Relaxed point defects in MgAl7Sb8 (F-43m)

Each is one defect in a periodic cell, named by the atoms that it adds and removes. Nearby atoms may have rearranged, and its site needn't be the most stable one. Unless it was free, the lattice is the bulk crystal's, which may come from another functional.

One Mg vacancy (Al28Mg3Sb32), relaxed in r2SCAN:
63
Lattice="0 12.4236 0 -12.4236 0 0 0 0 12.4236" pbc="T T T"
Al -6.212 0 0
Al -9.378 3.046 0
Al -3.046 3.046 0
Mg -6.212 6.212 0
Al 0 6.212 0
Al -9.378 9.378 0
Al -3.046 9.378 0
Sb -11.012 1.412 1.412
Sb -1.412 11.012 1.412
Sb -4.66 1.556 1.556
Sb -7.838 4.585 1.567
Sb -1.556 4.66 1.556
Sb -10.868 7.764 1.556
Sb -4.585 7.838 1.567
Sb -7.764 10.868 1.556
Al -9.378 0 3.046
Al -3.046 0 3.046
Al 0 3.046 3.046
Al 0 9.378 3.046
Al -6.245 3.103 3.103
Al -9.321 6.178 3.103
Al -3.103 6.245 3.103
Al -6.178 9.321 3.103
Sb -7.838 1.567 4.585
Sb -10.856 4.585 4.585
Sb -1.567 7.838 4.585
Sb -4.585 10.856 4.585
Sb -1.556 1.556 4.66
Sb -4.657 4.657 4.657
Sb -7.767 7.767 4.657
Sb -10.868 10.868 4.66
Mg -6.212 0 6.212
Al 0 0 6.212
Al -9.321 3.103 6.178
Al -3.103 3.103 6.245
Al -6.212 6.212 6.212
Mg 0 6.212 6.212
Al -9.321 9.321 6.245
Al -3.103 9.321 6.178
Sb -10.868 1.556 7.764
Sb -4.585 1.567 7.838
Sb -1.567 4.585 7.838
Sb -7.767 4.657 7.767
Sb -10.856 7.838 7.838
Sb -4.657 7.767 7.767
Sb -7.838 10.856 7.838
Sb -1.556 10.868 7.764
Al -6.178 3.103 9.321
Al -9.321 6.245 9.321
Al -3.103 6.178 9.321
Al -6.245 9.321 9.321
Al -9.378 0 9.378
Al -3.046 0 9.378
Al 0 3.046 9.378
Al 0 9.378 9.378
Sb -7.764 1.556 10.868
Sb -4.585 4.585 10.856
Sb -10.868 4.66 10.868
Sb -7.838 7.838 10.856
Sb -1.556 7.764 10.868
Sb -4.66 10.868 10.868
Sb -1.412 1.412 11.012
Sb -11.012 11.012 11.012

One Al vacancy (Al27Mg4Sb32), relaxed in r2SCAN:
63
Lattice="0 12.4236 0 -12.4236 0 0 0 0 12.4236" pbc="T T T"
Al -6.195 0.006 0.005
Mg -6.281 6.206 0.038
Al -0.027 6.252 0.007
Mg -0.041 0.052 0.051
Al -3.106 9.359 0.056
Sb -1.652 4.71 1.539
Sb -7.744 10.803 1.507
Sb -4.657 1.554 1.553
Sb -7.877 4.585 1.632
Sb -10.899 7.781 1.56
Sb -4.63 7.779 1.562
Sb -1.57 10.891 1.626
Sb -12.305 2.846 2.846
Al -6.236 3.08 3.079
Al -9.393 6.186 3.104
Al -6.172 9.266 3.126
Al -0.087 9.286 3.108
Al -3.172 12.36 3.124
Al -3.161 6.277 3.177
Al -9.048 12.089 3.403
Sb -7.877 1.632 4.584
Sb -10.945 4.626 4.626
Sb -1.652 1.539 4.709
Sb -4.721 4.659 4.658
Sb -7.821 7.748 4.655
Sb -1.634 7.825 4.664
Sb -10.948 10.812 4.703
Sb -4.701 10.85 4.662
Mg -6.281 0.039 6.205
Al -9.393 3.105 6.186
Al -6.255 6.224 6.224
Mg -0.095 6.236 6.235
Al -3.159 9.345 6.208
Al -0.027 0.007 6.252
Al -3.161 3.177 6.276
Al -9.332 9.289 6.286
Sb -7.821 4.655 7.747
Sb -10.899 1.56 7.781
Sb -4.63 1.562 7.779
Sb -1.634 4.664 7.824
Sb -10.907 7.808 7.807
Sb -4.695 7.777 7.776
Sb -7.809 10.844 7.787
Sb -1.59 10.882 7.795
Al -6.172 3.126 9.266
Al -0.087 3.109 9.286
Al -3.159 6.209 9.344
Al -9.332 6.287 9.288
Al -6.271 9.325 9.325
Al -9.353 12.367 9.289
Al -3.106 0.056 9.359
Al -12.405 9.368 9.368
Sb -7.744 1.507 10.803
Sb -10.948 4.703 10.812
Sb -4.701 4.662 10.85
Sb -7.809 7.788 10.843
Sb -1.57 1.626 10.891
Sb -1.59 7.795 10.881
Sb -10.852 10.919 10.919
Sb -4.667 10.871 10.871
Al -9.048 3.403 12.088
Al -3.172 3.124 12.359
Al -9.353 9.29 12.367

One Sb vacancy (Al28Mg4Sb31), relaxed in r2SCAN:
63
Lattice="0 12.4236 0 -12.4236 0 0 0 0 12.4236" pbc="T T T"
Al -6.154 0.008 0.007
Mg -6.228 6.195 0.021
Al -12.415 6.269 0.007
Al -3.078 9.345 0.059
Sb -1.611 4.717 1.512
Sb -7.706 10.812 1.512
Sb -4.628 1.559 1.558
Sb -7.825 4.598 1.632
Sb -10.864 7.795 1.558
Sb -4.628 7.795 1.557
Sb -1.556 10.867 1.653
Al -6.196 3.091 3.09
Al -9.332 6.227 3.09
Al -3.139 6.289 3.134
Al -6.134 9.284 3.134
Al -0.048 9.278 3.127
Al -3.145 12.375 3.127
Al -0.351 3.436 3.436
Al -8.987 12.072 3.436
Sb -7.825 1.633 4.598
Sb -10.79 4.598 4.598
Sb -1.611 1.513 4.717
Sb -4.663 4.658 4.657
Sb -7.765 7.76 4.657
Sb -1.583 7.784 4.663
Sb -10.91 10.812 4.717
Sb -4.639 10.84 4.663
Mg -6.228 0.021 6.194
Al -9.332 3.091 6.226
Mg -12.402 6.195 6.194
Al -6.203 6.22 6.22
Al -3.099 9.324 6.202
Al -12.415 0.008 6.268
Al -3.139 3.134 6.289
Al -9.289 9.284 6.289
Sb -10.864 1.559 7.794
Sb -4.628 1.558 7.795
Sb -7.765 4.658 7.759
Sb -1.583 4.664 7.784
Sb -10.865 7.795 7.795
Sb -4.648 7.775 7.774
Sb -7.759 10.84 7.784
Sb -1.549 10.874 7.798
Al -3.078 0.06 9.345
Al -6.134 3.134 9.284
Al -0.048 3.127 9.277
Al -3.099 6.203 9.323
Al -9.289 6.289 9.284
Al -12.363 9.345 9.345
Al -6.22 9.324 9.323
Al -9.296 12.375 9.277
Sb -7.706 1.513 10.811
Sb -10.91 4.717 10.811
Sb -4.639 4.664 10.839
Sb -7.759 7.784 10.839
Sb -1.556 1.654 10.866
Sb -1.549 7.798 10.873
Sb -10.769 10.867 10.866
Sb -4.625 10.874 10.873
Al -8.987 3.436 12.072
Mg -0.145 12.278 12.277
Al -3.145 3.127 12.374
Al -9.296 9.278 12.374
